Relaxed structures from a DFT study of these cases:
- an O vacancy near the interface of amorphous Al2O3 on amorphous InGa3Zn2O8
- an O vacancy with added 2 H near the interface of amorphous Al2O3 on amorphous InGa3Zn2O8

They can include metastable forms and reference structures, such as a clean host or a free molecule. Learned potentials proposed many of the starting structures, and made any amorphous part.

A periodic cell (Al52Ga30H2In10O157Zn20, charge +2), relaxed in r2SCAN:
271
Lattice="11 0 0 0 11 0 0 0 25.3497" pbc="T T T"
Ga 8.366 3.863 0.222
O 7.879 9.386 0.241
O 0.264 9.919 0.285
In 2.521 3.933 0.418
Zn 7.55 0.325 0.7
Zn 3.589 0.733 0.668
Ga 5.579 5.228 0.937
O 5.825 7.191 0.915
Ga 9.586 9.093 0.947
Ga 3.297 7.329 1.019
O 3.717 5.505 1.135
O 5.787 3.175 1.207
O 8.926 5.432 1.174
In 10.93 6.184 1.209
O 1.449 7.741 1.209
O 8.995 2.79 1.614
O 2.974 2.34 1.686
Zn 10.945 2.892 1.683
O 0.384 1.002 1.756
O 3.264 10.188 1.751
Zn 1.428 9.767 1.894
O 6.281 0.341 2.18
O 8.995 10.556 2.163
O 0.763 4.507 2.334
O 9.875 7.791 2.358
Ga 6.039 2.081 2.617
O 3.934 7.874 2.702
O 6.053 5.449 2.788
Zn 8.325 6.404 2.787
Ga 10.309 0.404 3.136
Ga 5.66 7.283 3.062
Zn 8.669 3.675 3.244
O 7.311 7.984 3.263
Ga 3.86 9.936 3.445
Ga 2.799 2.035 3.457
In 7.311 10.015 3.472
O 0.375 9.854 3.618
O 4.645 2.545 3.87
Zn 4.786 4.573 3.859
O 1.031 6.777 3.928
O 7.275 2.429 3.964
Ga 10.748 8.08 3.976
Ga 1.259 4.884 4.068
O 2.855 0.391 4.179
O 10.03 1.838 4.298
O 8.804 5.214 4.3
Zn 2.922 7.141 4.285
O 5.429 9.885 4.405
O 1.705 2.968 4.579
O 3.127 5.182 4.638
O 5.105 7.245 5.006
O 2.977 8.937 5.007
O 8.62 10.675 5.002
Zn 1.602 10.311 5.116
Ga 8.357 1.535 5.227
Ga 5.524 2.471 5.541
O 5.979 4.268 5.614
O 10.179 8.057 5.717
Zn 10.754 2.973 5.804
O 0.582 4.778 5.857
Ga 4.668 8.88 5.882
O 6.721 1.256 6.218
In 7.905 4.962 6.187
Zn 4.981 5.888 6.285
In 2.507 3.866 6.434
O 8.831 2.894 6.51
O 4.067 2.399 6.723
Zn 10.81 6.37 6.675
In 9.122 9.559 6.727
O 0.745 10.317 6.807
O 4.57 10.472 6.971
O 7.095 9.188 7.281
Ga 6.343 10.85 7.348
O 0.988 2.543 7.447
O 9.2 5.794 7.505
Zn 1.657 0.759 7.598
O 3.777 5.05 7.611
O 6.334 6.063 7.679
O 4.259 8.091 7.684
O 1.289 7.078 7.826
Ga 0.905 8.839 7.93
O 8.876 0.276 8.078
Ga 4.464 1.917 8.449
Zn 3.085 6.672 8.408
In 8.025 2.212 8.467
O 10.133 8.935 8.559
Ga 3.891 9.789 8.606
O 6.107 1.114 8.754
In 6.175 7.859 8.794
O 3.149 0.708 8.865
Ga 5.412 4.844 8.881
O 7.079 3.985 9.051
Ga 0.333 2.739 9.197
Zn 8.719 5.133 9.235
O 2.143 9.398 9.183
O 9.622 3.232 9.563
O 4.443 3.312 9.637
O 0.24 0.897 9.756
O 5.346 9.639 9.776
Ga 9.599 10.922 9.79
O 1.537 3.977 9.895
O 4.664 6.32 9.901
H 1.461 7.38 9.986
O 7.745 7.368 10.023
Ga 9.468 7.941 9.975
Zn 1.927 0.073 10.319
O 10.004 6.235 10.362
Zn 6.282 0.193 10.59
O 8.183 0.964 10.568
Ga 3.049 3.381 10.819
O 1.797 7.032 10.828
O 9.818 9.484 11.044
In 0.533 5.274 11.28
O 2.437 1.717 11.484
H 2.558 9.79 11.47
In 9.107 2.537 11.693
Zn 7.862 6.312 11.764
Ga 4.439 6.382 11.754
O 3.502 4.705 12.042
O 5.288 1.061 12.06
O 8.251 4.465 12.14
Ga 2.091 8.416 12.115
O 10.97 3.407 12.154
O 6.07 6.896 12.386
Zn 3.652 0.504 12.727
Ga 0.967 1.564 12.735
O 10.247 0.935 12.82
O 3.493 7.541 12.932
Ga 9.798 9.172 12.91
O 8.486 7.857 12.972
O 0.565 8.37 13.156
O 0.539 5.633 13.33
O 1.987 0.034 13.447
Ga 6.205 1.883 13.41
Ga 6.73 8.245 13.542
O 8.034 2.1 13.61
O 6.008 3.696 13.633
Zn 4.13 4.14 13.759
Al 7.845 4.117 13.831
O 6.556 10.049 13.75
O 1.391 2.722 14.037
Al 0.161 4.029 13.969
Al 0.639 7.032 14.361
O 9.675 10.017 14.527
Ga 9.428 0.92 14.622
O 9.507 3.98 14.634
O 7.506 5.632 14.78
Al 3.755 7.513 14.829
O 4.216 5.714 14.979
O 5.481 1.361 15.082
O 5.761 7.625 15.077
O 3.381 9.312 15.074
Al 2.009 10.467 15.129
O 2.107 6.803 15.234
Al 6.462 10.843 15.299
O 3.325 3.433 15.493
O 10.321 7.26 15.456
Al 5.887 5.796 15.611
Al 1.519 2.5 15.821
O 0.866 4.3 15.788
Al 2.561 5.133 15.839
Al 8.735 6.505 15.806
O 8.029 0.401 15.915
O 10.551 1.899 15.888
O 2.338 0.941 16.024
Al 9.958 8.993 16.038
O 0.708 9.656 16.039
O 8.254 8.239 16.104
Al 4.811 2.698 16.171
Al 9.776 3.524 16.416
O 5.843 4.132 16.46
O 5.747 9.813 16.507
Al 4.086 9.368 16.727
Al 6.595 8.229 16.752
O 8.107 2.856 16.998
O 9.003 5.157 16.957
O 4.079 7.646 16.982
O 6.729 6.382 17.167
Al 7.333 4.413 17.397
Al 8.009 1.193 17.504
O 2.638 5.302 17.585
O 4.381 1.949 17.664
O 1.627 2.581 17.744
O 2.954 10.2 17.66
Al 1.207 9.631 17.77
Al 2.758 1.027 17.919
Al 2.926 6.974 18.143
O 10.247 9.13 18.08
O 10.396 3.466 18.188
O 1.465 7.959 18.219
O 6.586 0.608 18.349
Al 1.289 4.337 18.368
O 9.433 0.812 18.482
Al 10.997 1.802 18.534
O 6.903 8.546 18.475
O 0.983 0.225 18.569
O 0.205 5.723 18.593
Al 7.321 6.847 18.946
Al 9.539 5.062 18.954
Al 10.834 7.433 18.952
O 7.568 4.797 19.106
O 9.073 6.875 19.059
Al 5.2 1.57 19.227
Al 6.445 10.069 19.404
Al 9.526 10.247 19.352
O 3.462 0.951 19.676
O 4.797 9.359 19.672
O 3.532 6.803 19.769
O 6.019 2.928 20.143
O 1.994 4.24 20.071
O 6.034 6.46 20.107
O 0.566 1.909 20.236
O 8.034 10.077 20.239
Al 1.083 0.158 20.472
Al 6.215 4.717 20.546
O 5.776 0.474 20.641
O 2.198 9.742 20.602
O 9.854 4.711 20.678
O 0.261 7.507 20.671
Al 4.978 7.843 20.653
Al 3.871 10.494 20.691
Al 3.021 5.511 20.834
O 10.533 10.331 20.761
Al 1.401 3.028 21.25
O 4.456 4.65 21.439
Al 6.637 1.829 21.493
Al 0.117 5.833 21.536
Al 1.806 8.151 21.541
O 6.314 8.589 21.654
O 1.867 6.254 21.93
O 3.673 8.151 21.917
Al 7.684 9.572 21.91
O 8.321 2.351 21.97
O 7.258 4.897 22.045
Al 8.94 4.212 22.146
O 1.097 0.418 22.267
O 2.781 2.449 22.257
O 0.502 3.985 22.388
O 3.999 10.912 22.507
Al 10.709 10.193 22.583
Al 4.209 3.407 22.681
O 9.185 9.07 22.718
O 9.871 6.038 22.781
O 7.183 0.1 22.869
O 5.701 2.475 22.857
Al 2.569 0.824 23.048
O 0.893 8.841 23.04
Al 8.523 1.364 23.459
Al 6.658 5.776 23.469
Al 9.328 7.486 23.542
Al 4.282 7.921 23.526
O 5.09 6.41 23.628
Al 5.459 10.789 23.554
O 10.031 0.493 23.871
O 9.323 3.768 23.938
O 7.667 7.122 24.043
Al 0.088 3.988 24.062
O 5.452 9.138 24.211
O 4.102 3.498 24.441
O 2.146 0.57 24.703
O 2.935 8.044 24.668
Al 5.762 2.602 24.77
O 6.707 4.563 24.828
Al 1.1 8.419 24.785
O 5.176 0.874 24.913
O 7.591 1.927 24.871
O 0.975 5.19 24.993
O 10.324 7.717 25
O 0.557 2.623 25.089
Al 6.681 8.191 25.093
Al 0.436 0.778 25.218

A periodic cell (Al52Ga30H2In10O157Zn20, charge +2), relaxed in r2SCAN:
271
Lattice="11 0 0 0 11 0 0 0 25.3497" pbc="T T T"
Ga 8.343 3.845 0.22
O 7.845 9.367 0.218
O 0.259 9.893 0.293
In 2.484 3.869 0.433
Zn 7.484 0.292 0.714
Zn 3.591 0.721 0.711
O 5.792 7.142 0.885
Ga 9.551 9.083 0.931
Ga 5.553 5.181 0.95
Ga 3.267 7.248 0.996
O 3.688 5.441 1.114
O 5.757 3.146 1.216
O 8.868 5.428 1.159
In 10.881 6.158 1.209
O 1.423 7.708 1.194
O 8.98 2.793 1.616
O 0.342 0.996 1.736
Zn 10.924 2.879 1.69
O 2.937 2.306 1.752
Zn 1.439 9.658 1.888
O 3.17 10.388 2.032
O 6.239 0.322 2.222
O 8.944 10.528 2.159
O 0.717 4.496 2.344
O 9.812 7.764 2.325
Ga 6.018 2.074 2.643
O 3.871 7.844 2.655
O 5.995 5.434 2.8
Zn 8.238 6.388 2.773
Ga 5.582 7.274 3.048
Ga 10.268 0.39 3.099
Zn 8.661 3.687 3.248
O 7.233 7.984 3.23
Ga 2.752 1.994 3.525
In 7.269 10 3.516
O 0.319 9.814 3.561
Ga 3.802 10.078 3.682
O 7.276 2.438 3.947
O 4.613 2.503 3.903
Zn 4.752 4.561 3.911
O 0.97 6.758 3.908
Ga 10.662 8.037 3.945
Ga 1.208 4.863 4.09
Zn 2.869 7.13 4.245
O 10.022 1.805 4.278
O 8.737 5.234 4.3
O 5.411 9.884 4.523
O 2.789 0.484 4.58
O 1.673 2.986 4.598
O 3.083 5.181 4.666
O 5.046 7.208 4.999
O 2.942 8.917 5.003
O 8.592 10.665 5.028
Zn 1.393 10.121 5.108
Ga 8.339 1.53 5.203
Ga 5.46 2.45 5.583
O 5.925 4.226 5.652
O 10.154 8.124 5.686
Zn 10.81 2.86 5.827
O 0.519 4.756 5.871
Ga 4.614 8.79 5.946
O 6.673 1.223 6.175
In 7.892 4.956 6.218
Zn 4.941 5.878 6.323
O 8.835 2.861 6.484
In 2.443 3.954 6.511
Zn 10.826 6.422 6.657
O 3.991 2.314 6.799
In 9.102 9.561 6.778
Zn 2.495 0.817 6.89
O 1.076 10.437 6.921
O 4.47 10.442 6.993
O 7.073 9.202 7.298
Ga 6.264 10.832 7.302
O 1.122 2.414 7.379
O 9.23 5.822 7.477
O 1.425 7.165 7.491
O 6.392 6.044 7.606
O 3.788 5.04 7.68
O 4.301 8.045 7.737
Ga 1.023 8.879 7.902
O 8.987 0.266 8.123
In 8.092 2.186 8.441
Zn 3.018 6.641 8.503
O 10.236 8.899 8.503
Ga 4.524 1.917 8.568
O 6.164 1.089 8.727
Ga 3.93 9.734 8.7
In 6.248 7.806 8.821
O 3.255 0.653 8.918
Ga 5.544 4.846 8.901
O 7.197 3.981 9.006
Ga 0.436 2.627 9.094
Zn 8.899 5.124 9.224
O 2.201 9.264 9.292
O 9.726 3.203 9.48
O 4.574 3.323 9.708
O 1.628 3.889 9.83
O 5.431 9.604 9.803
O 4.97 6.302 9.925
Ga 9.603 7.903 9.928
Ga 9.626 10.953 9.864
O 0.233 0.954 10.011
O 7.892 7.261 9.967
Zn 1.907 0.054 10.171
O 10.282 6.249 10.25
H 2.11 7.715 10.339
O 2.399 6.796 10.524
Zn 6.323 0.187 10.594
O 8.19 1.003 10.578
Ga 3.125 3.392 10.818
O 9.796 9.463 11.02
In 0.826 5.353 11.194
H 2.711 9.855 11.334
O 2.495 1.746 11.53
In 9.104 2.63 11.615
Ga 4.234 6.572 11.645
Zn 7.687 6.35 11.733
O 5.331 1.12 12.033
O 3.434 4.782 12.017
O 10.995 3.48 12.079
O 8.236 4.53 12.097
O 5.925 7.008 12.36
Ga 0.872 1.766 12.504
Zn 3.677 0.62 12.716
Ga 2.245 9.097 12.656
O 10.256 0.977 12.781
Ga 9.767 9.14 12.882
O 3.446 7.731 13.019
O 8.418 7.87 12.959
O 0.579 8.394 13.075
O 0.651 5.644 13.254
Ga 6.24 1.911 13.403
Ga 6.66 8.29 13.516
O 2.131 10.808 13.508
O 8.067 2.157 13.583
O 6.026 3.724 13.613
Zn 4.18 4.24 13.698
Al 7.862 4.153 13.794
O 6.517 10.09 13.753
Al 0.192 4.069 13.917
O 1.355 2.674 13.986
Al 0.708 7.048 14.271
O 9.69 10.033 14.482
Ga 9.453 0.946 14.576
O 9.537 4.048 14.59
O 7.51 5.654 14.759
Al 3.783 7.54 14.888
O 4.233 5.751 14.978
O 5.484 1.391 15.067
O 5.791 7.652 15.108
O 2.116 6.831 15.25
O 3.441 9.311 15.185
O 10.355 7.277 15.337
Al 2.099 10.475 15.282
Al 6.449 10.868 15.308
O 3.328 3.467 15.432
Al 5.905 5.824 15.613
O 0.88 4.316 15.726
Al 8.789 6.506 15.733
Al 1.499 2.525 15.774
Al 2.569 5.146 15.818
O 8.037 0.426 15.883
O 10.552 1.929 15.864
O 2.373 1.012 16.014
Al 9.992 8.997 15.972
Al 4.802 2.735 16.142
O 8.318 8.229 16.114
O 0.713 9.68 16.059
Al 9.784 3.553 16.383
O 5.849 4.155 16.446
O 5.786 9.821 16.542
Al 6.662 8.239 16.752
Al 4.141 9.349 16.849
O 9.023 5.186 16.927
O 8.119 2.883 16.966
O 4.097 7.625 17.033
O 6.741 6.39 17.175
Al 7.347 4.442 17.373
Al 8.018 1.216 17.476
O 4.388 1.987 17.648
O 2.631 5.292 17.571
O 2.924 10.24 17.615
O 1.617 2.603 17.733
Al 1.183 9.635 17.806
Al 2.76 1.075 17.914
O 10.271 9.133 18.114
O 10.396 3.485 18.171
Al 2.915 6.952 18.152
O 1.477 7.965 18.237
O 6.601 0.63 18.343
Al 1.29 4.343 18.376
O 9.436 0.827 18.464
Al 10.994 1.821 18.528
O 6.929 8.55 18.485
O 0.98 0.246 18.576
O 0.212 5.734 18.598
Al 7.328 6.842 18.948
Al 9.545 5.065 18.955
Al 10.831 7.442 18.965
O 7.578 4.795 19.093
O 9.078 6.872 19.08
Al 5.213 1.584 19.206
Al 9.53 10.268 19.349
Al 6.451 10.074 19.403
O 4.776 9.365 19.61
O 3.472 0.969 19.654
O 3.529 6.789 19.776
O 6.028 2.92 20.149
O 1.992 4.244 20.079
O 6.033 6.455 20.106
O 0.556 1.922 20.24
O 8.038 10.114 20.237
Al 1.075 0.173 20.48
Al 6.217 4.709 20.541
O 5.759 0.463 20.626
Al 4.966 7.847 20.622
O 2.198 9.762 20.595
O 9.86 4.697 20.677
O 0.263 7.506 20.683
Al 3.88 10.512 20.673
O 10.529 10.342 20.766
Al 3.023 5.505 20.853
Al 1.396 3.032 21.256
O 4.452 4.628 21.443
Al 6.632 1.81 21.498
Al 0.118 5.828 21.544
Al 1.803 8.159 21.535
O 6.297 8.631 21.594
O 1.868 6.257 21.943
O 3.669 8.164 21.9
Al 7.679 9.583 21.895
O 8.314 2.337 21.978
O 7.253 4.88 22.043
Al 8.938 4.203 22.145
O 1.087 0.419 22.282
O 2.769 2.434 22.258
O 0.503 3.99 22.396
O 3.994 10.913 22.501
Al 10.698 10.19 22.585
Al 4.199 3.385 22.686
O 9.171 9.06 22.707
O 9.854 6.023 22.776
O 7.168 0.097 22.865
O 5.687 2.446 22.864
O 0.886 8.841 23.035
Al 2.564 0.812 23.063
Al 8.516 1.357 23.472
Al 6.631 5.746 23.465
Al 9.3 7.472 23.529
Al 4.257 7.902 23.513
O 5.064 6.39 23.588
Al 5.447 10.77 23.551
O 10.022 0.477 23.881
O 9.317 3.743 23.942
O 7.639 7.1 24.022
Al 0.081 3.972 24.067
O 5.434 9.112 24.193
O 4.073 3.443 24.45
O 2.16 0.532 24.727
O 2.917 8.027 24.668
Al 5.745 2.574 24.777
O 6.673 4.527 24.821
Al 1.071 8.393 24.772
O 5.171 0.833 24.937
O 7.571 1.904 24.884
O 0.951 5.174 25.009
O 10.298 7.704 24.984
O 0.581 2.604 25.079
Al 6.655 8.159 25.083
Al 0.438 0.752 25.229

A periodic cell (Al52Ga30H2In10O157Zn20, charge +2), relaxed in r2SCAN:
271
Lattice="11 0 0 0 11 0 0 0 25.3497" pbc="T T T"
Ga 8.354 3.843 0.212
O 7.86 9.374 0.219
O 0.271 9.904 0.297
In 2.503 3.884 0.407
Zn 7.498 0.301 0.702
Zn 3.594 0.748 0.713
Ga 5.579 5.197 0.938
O 5.874 7.144 0.917
Ga 9.564 9.097 0.932
Ga 3.239 7.244 1
O 3.709 5.452 1.113
O 5.763 3.163 1.209
O 8.864 5.432 1.158
In 10.868 6.167 1.191
O 1.415 7.72 1.205
O 8.992 2.798 1.616
O 0.347 1.017 1.734
Zn 10.944 2.905 1.686
O 2.931 2.34 1.756
Zn 1.446 9.677 1.893
O 3.156 10.449 2.068
O 6.254 0.352 2.207
O 8.955 10.545 2.151
O 9.819 7.776 2.337
O 0.688 4.541 2.365
Ga 6.03 2.098 2.636
O 3.892 7.867 2.625
O 6.013 5.447 2.801
Zn 8.243 6.404 2.766
Ga 5.609 7.301 2.997
Ga 10.269 0.416 3.096
Zn 8.679 3.699 3.243
O 7.254 8.001 3.279
Ga 2.743 2.044 3.53
In 7.273 10.027 3.496
O 0.319 9.838 3.567
Ga 3.795 10.158 3.713
O 4.618 2.537 3.894
Zn 4.739 4.589 3.874
O 1.017 6.822 3.938
O 7.269 2.465 3.966
Ga 10.675 8.057 3.951
Ga 1.21 4.933 4.096
Zn 2.928 7.182 4.235
O 10.025 1.835 4.276
O 8.778 5.251 4.287
O 5.419 9.963 4.511
O 2.758 0.548 4.62
O 1.656 3.048 4.589
O 3.099 5.22 4.656
O 5.045 7.277 4.988
O 2.961 8.972 5.01
O 8.601 10.688 5.004
Zn 1.375 10.117 5.128
Ga 8.359 1.555 5.219
Ga 5.519 2.507 5.551
O 5.968 4.291 5.641
O 10.22 8.156 5.72
Zn 10.826 2.915 5.813
O 0.546 4.841 5.899
Ga 4.66 8.868 5.946
O 6.705 1.28 6.199
In 7.926 4.981 6.196
Zn 4.98 5.923 6.279
O 8.861 2.91 6.487
In 2.46 3.985 6.494
Zn 10.853 6.47 6.735
In 9.049 9.549 6.74
Zn 2.537 0.867 6.815
O 4.032 2.398 6.753
O 1.096 10.477 6.934
O 4.5 10.52 6.98
O 7.009 9.208 7.227
Ga 6.301 10.892 7.337
O 1.127 2.469 7.353
O 9.191 5.915 7.482
O 3.787 5.108 7.632
O 6.332 6.13 7.659
O 4.244 8.153 7.739
O 1.318 7.219 7.859
Ga 0.996 9.008 8.016
O 8.843 0.266 8.055
Ga 4.535 2.001 8.526
In 8.074 2.232 8.454
Zn 3.089 6.718 8.477
O 10.171 9.021 8.552
O 6.154 1.158 8.742
Ga 3.901 9.852 8.693
O 3.249 0.755 8.836
In 6.19 7.889 8.826
Ga 5.461 4.905 8.879
O 7.123 4.029 8.957
Ga 0.392 2.683 9.053
Zn 8.806 5.14 9.195
O 2.183 9.448 9.385
O 9.691 3.272 9.466
O 4.505 3.392 9.681
O 1.567 3.95 9.828
O 5.42 9.684 9.765
Ga 9.602 10.916 9.765
O 0.142 0.983 9.865
O 4.711 6.355 9.917
H 1.459 7.406 10.011
O 7.795 7.391 10.003
Ga 9.52 7.959 9.951
Zn 1.88 0.259 10.11
O 10.07 6.256 10.324
O 8.206 0.996 10.54
Zn 6.339 0.224 10.597
Ga 3.051 3.383 10.811
O 1.862 7.027 10.809
O 9.824 9.49 11.037
In 0.588 5.261 11.241
O 2.454 1.708 11.45
H 2.938 9.726 11.588
In 9.167 2.535 11.659
Zn 7.919 6.31 11.742
Ga 4.485 6.348 11.777
O 5.29 1.034 12.041
O 3.502 4.696 12.039
O 0.009 3.415 12.126
O 8.276 4.452 12.105
Ga 2.206 8.424 12.103
O 6.125 6.881 12.367
Zn 3.633 0.355 12.583
Ga 0.991 1.549 12.714
O 10.254 0.961 12.827
Ga 9.848 9.152 12.894
O 3.528 7.458 12.964
O 8.535 7.832 12.97
O 0.636 8.37 13.111
O 0.57 5.626 13.3
O 1.962 0.022 13.421
Ga 6.193 1.875 13.387
Ga 6.771 8.222 13.535
O 8.028 2.102 13.583
O 6.002 3.692 13.596
O 6.587 10.023 13.736
Zn 4.119 4.114 13.759
Al 7.859 4.086 13.796
Al 0.183 4.024 13.939
O 1.408 2.716 14.02
Al 0.683 7.03 14.318
O 9.704 10.004 14.506
Ga 9.444 0.915 14.603
O 9.53 3.968 14.608
O 7.525 5.6 14.762
Al 3.773 7.482 14.839
O 4.231 5.684 14.995
O 3.389 9.296 15.05
O 5.508 1.348 15.073
O 5.786 7.597 15.064
Al 2.013 10.453 15.096
O 2.119 6.781 15.239
Al 6.483 10.829 15.277
O 10.351 7.251 15.404
O 3.332 3.41 15.496
Al 5.908 5.765 15.596
Al 1.53 2.478 15.804
O 0.871 4.279 15.786
Al 2.569 5.112 15.841
Al 8.776 6.478 15.756
O 8.052 0.385 15.9
O 10.571 1.883 15.883
O 2.346 0.916 16.013
Al 9.979 8.973 16.01
O 0.725 9.636 16.03
O 8.279 8.204 16.086
Al 4.827 2.674 16.159
Al 9.812 3.519 16.396
O 5.869 4.099 16.444
O 5.766 9.794 16.484
Al 6.614 8.204 16.726
Al 4.098 9.362 16.698
O 9.028 5.151 16.938
O 8.142 2.845 16.985
O 4.084 7.639 16.963
O 6.73 6.355 17.16
Al 7.358 4.399 17.375
Al 8.031 1.181 17.485
O 2.647 5.286 17.586
O 4.395 1.928 17.654
O 1.641 2.559 17.738
O 2.978 10.182 17.658
Al 1.226 9.615 17.757
Al 2.772 1.008 17.907
Al 2.94 6.962 18.134
O 10.259 9.11 18.076
O 10.418 3.455 18.183
O 1.479 7.946 18.222
O 6.605 0.598 18.338
Al 1.296 4.317 18.362
O 9.445 0.793 18.478
Al 0.013 1.784 18.522
O 6.913 8.53 18.452
O 0.998 0.203 18.567
O 0.218 5.709 18.604
Al 9.55 5.046 18.947
Al 7.33 6.829 18.925
Al 10.841 7.422 18.945
O 7.581 4.775 19.091
O 9.081 6.857 19.057
Al 5.213 1.555 19.216
Al 9.534 10.226 19.344
Al 6.458 10.055 19.374
O 3.478 0.937 19.671
O 4.82 9.342 19.684
O 3.547 6.787 19.763
O 6.023 2.914 20.142
O 2.006 4.219 20.067
O 6.05 6.446 20.101
O 0.574 1.889 20.233
O 8.035 10.045 20.232
Al 1.091 0.141 20.471
Al 6.23 4.703 20.531
O 5.789 0.459 20.634
O 2.213 9.732 20.609
O 9.854 4.691 20.675
O 0.261 7.499 20.669
Al 4.989 7.823 20.658
Al 3.887 10.486 20.688
Al 3.028 5.494 20.825
O 10.537 10.32 20.758
Al 1.407 3.01 21.244
O 4.462 4.636 21.444
Al 6.637 1.815 21.49
Al 0.119 5.819 21.522
Al 1.81 8.136 21.532
O 6.312 8.554 21.689
O 1.869 6.237 21.917
O 3.673 8.125 21.92
Al 7.677 9.552 21.904
O 8.319 2.327 21.978
O 7.26 4.874 22.041
Al 8.942 4.188 22.142
O 1.099 0.397 22.279
O 2.781 2.422 22.255
O 0.51 3.968 22.383
O 4.006 10.896 22.512
Al 10.707 10.178 22.577
Al 4.206 3.381 22.674
O 9.184 9.057 22.71
O 9.884 6.019 22.781
O 7.179 0.073 22.88
O 5.696 2.445 22.86
O 0.888 8.823 23.035
Al 2.573 0.802 23.059
Al 8.517 1.335 23.465
Al 6.647 5.751 23.461
Al 9.321 7.469 23.523
Al 4.272 7.903 23.531
Al 5.457 10.766 23.565
O 5.083 6.394 23.655
O 10.034 0.477 23.88
O 9.327 3.752 23.939
O 7.665 7.094 24.025
Al 0.09 3.985 24.052
O 5.431 9.117 24.233
O 4.085 3.452 24.438
O 2.168 0.545 24.729
O 2.917 8.028 24.676
Al 5.758 2.584 24.767
O 6.688 4.523 24.812
Al 1.077 8.402 24.773
O 5.174 0.846 24.938
O 7.583 1.907 24.877
O 0.963 5.184 25.004
O 10.304 7.712 24.99
O 0.589 2.621 25.078
Al 6.68 8.159 25.076
Al 0.442 0.766 25.224
